Relaxed surfaces of UPt (Cmcm)

Miller indices refer to the conventional cell with roughly a = 4.0 Å, b = 10.7 Å, c = 4.3 Å. A slab's termination, or an adsorbate's site, needn't be the most stable one. Unless it was free, the lattice is the bulk crystal's, which may come from another functional.

A (010) slab (4 Pt and 4 U atoms, net moment 0.6 μB), relaxed in r2SCAN:
8
Lattice="3.9429 0 0 0 4.3318 0 0 0 24.0794" pbc="T T F"
Pt 0 3.249 7.872
U 1.971 1.083 8.04
U 0 3.249 10.628
Pt 1.971 1.083 10.952
Pt 1.971 3.249 13.127
U 0 1.083 13.451
U 1.971 3.249 16.039
Pt 0 1.083 16.208

A (010) slab with U4 beyond the crystal's formula (6 Pt and 10 U atoms), relaxed in r2SCAN:
16
Lattice="0 4.3318 0 -7.8858 0 0 0 0 23.6535" pbc="T T F"
U -2.209 3.249 7.801
U -6.219 3.249 7.851
U -4.777 1.083 8.23
Pt -0.25 1.083 8.205
Pt -0.082 3.249 10.179
Pt -3.947 3.249 10.278
U -5.927 1.083 10.508
U -2.016 1.083 10.653
U -7.84 3.249 12.993
U -3.929 3.249 13.138
Pt -5.909 1.083 13.367
Pt -1.888 1.083 13.467
U -5.079 3.249 15.416
Pt -1.72 3.249 15.441
U -7.646 1.083 15.844
U -3.637 1.083 15.794
